Ta2PtTi3 (R-3m)

This crystal was derived from Ta2PtAl3 (R-3m; itself a constructed crystal) by replacing Al by Cu, then replacing Cu by Ti.

How was it computed?
r2SCAN: meta-GGA DFT, gave the structure
HSE06: hybrid DFT, relaxed for itself
PBEsol: plane-wave DFT, relaxed for itself

Computing times, on virtual CPUs of a shared Intel Xeon server
Method | k-points | One run
r2SCAN | 10×10×10 | 2.5 min on 1 CPU
PBEsol | 10×10×10 | 87 s on 1 CPU
r2SCAN+SOC | 10×10×10 | 2.7 min on 2 CPUs
HSE06 | 8×8×8 | 2.5 min on 6 CPUs
HISS | 8×8×8 | 2.1 min on 6 CPUs
PBEsol+DMFT (w2dynamics) | 10×10×10 | not given
One run is the wall time to compute the 6-atom cell from scratch, at fixed geometry with those k-points, plus any analysis of its bands, orbitals and charges, which differs between methods. DMFT's k-points and times are for primitive cells, which can have fewer atoms, and one run covers its bands and all the iterations of its loop.

HSE06 tends to make a metal's bands too wide and its moments too large, so a GGA is often nearer to measurement. The density of states is a broadened average over interpolated bands, and can be 20% or more from the value at the Fermi level itself.

Where are the atoms?
data_Ta2PtTi3
_symmetry_space_group_name_H-M 'R-3m'
_symmetry_Int_Tables_number 166
_cell_length_a 5.284
_cell_length_b 5.284
_cell_length_c 12.522
_cell_angle_alpha 90
_cell_angle_beta 90
_cell_angle_gamma 120
loop_
_atom_site_label
_atom_site_fract_x
_atom_site_fract_y
_atom_site_fract_z
Ti1 0 0.5 0.5
Ta1 0 0 0.375
Pt1 0 0 0

What does the calculation predict?
Property | Method and value
Formation energy (eV/atom) | r2SCAN gives −0.370, HSE06 gives −0.414, PBEsol gives −0.342
Volume per atom (Å³) | r2SCAN gives 16.82, HSE06 gives 16.84, PBEsol gives 16.39
Bulk modulus (GPa) | PBEsol gives 185
Density of states at E_F (states/eV per atom) | r2SCAN gives 0.54, HSE06 gives 0.35, PBEsol gives 0.68
Shear modulus (GPa) | PBEsol gives 86
Debye temperature from elasticity (K) | PBEsol gives 353

It has no band gap in r2SCAN, and the states at the Fermi level are mainly Ti d and Ta d. It has none in HSE06 or HISS either. The force field EAM disagrees on the shear modulus, giving 46 GPa. Dynamical mean-field theory (PBEsol+DMFT in w2dynamics; U = 3.7 eV and J = 0.57 eV on Ti d) describes the paramagnet at 600 K. Such results depend on U and J. The paramagnet is a Fermi liquid. It has a mass enhancement of 1.1 and no large unscreened d moment.

What is known of its stability?
At 0 K, r2SCAN finds no imaginary vibration at the zone centre.